Relaxed surfaces of HgMgO2 (R-3m)

Miller indices refer to the conventional cell with roughly a = 3.2 Å, c = 18.1 Å. A slab's termination, or an adsorbate's site, needn't be the most stable one. Unless it was free, the lattice is the bulk crystal's, which may come from another functional.

A (01-12) slab (6 Hg, 6 Mg and 12 O atoms), relaxed in r2SCAN+rVV10:
24
Lattice="3.1779 0 0 0 6.282 0 0 0 28.6337" pbc="T T F"
O 0 2.868 7.298
Hg 0 4.794 7.656
Mg 1.589 1.744 7.884
O 0 0.42 8.192
O 1.589 2.012 9.893
Mg 0 0.766 10.382
Hg 1.589 3.92 10.379
O 1.589 5.81 10.915
O 0 1.181 12.451
Hg 0 3.073 13.004
Mg 1.589 6.221 13.005
O 0 4.966 13.559
O 1.589 0.364 15.075
Hg 1.589 2.257 15.629
Mg 0 5.39 15.628
O 1.589 4.148 16.182
O 0 5.801 17.719
Hg 0 1.41 18.254
Mg 1.589 4.563 18.252
O 0 3.318 18.741
O 1.589 4.909 20.441
Mg 0 3.585 20.75
Hg 1.589 0.536 20.978
O 1.589 2.462 21.336

A (01-12) slab (8 Hg, 8 Mg and 16 O atoms), relaxed in r2SCAN+rVV10 with the first 8 atoms held:
32
Lattice="3.1779 0 0 0 6.282 0 0 0 33.898" pbc="T T F"
O 1.589 0.375 15.056
Hg 1.589 2.263 15.633
Mg 0 5.404 15.633
O 1.589 4.15 16.209
O 0 5.853 17.689
Hg 0 1.459 18.265
Mg 1.589 4.6 18.265
O 0 3.347 18.842
O 0 2.879 7.297
Hg 0 4.805 7.656
Mg 1.589 1.757 7.882
O 0 0.432 8.188
O 1.589 2.019 9.891
Mg 0 0.774 10.379
Hg 1.589 3.926 10.379
O 1.589 5.816 10.913
O 0 1.184 12.445
Hg 0 3.073 13.005
Mg 1.589 6.225 13.002
O 0 4.965 13.565
O 1.589 5.039 20.333
Hg 1.589 0.649 20.893
Mg 0 3.778 20.896
O 1.589 2.538 21.453
O 0 4.187 22.985
Mg 1.589 2.948 23.519
Hg 0 6.078 23.519
O 0 1.703 24.007
O 1.589 3.29 25.71
Mg 0 1.965 26.016
Hg 1.589 5.199 26.242
O 1.589 0.843 26.601
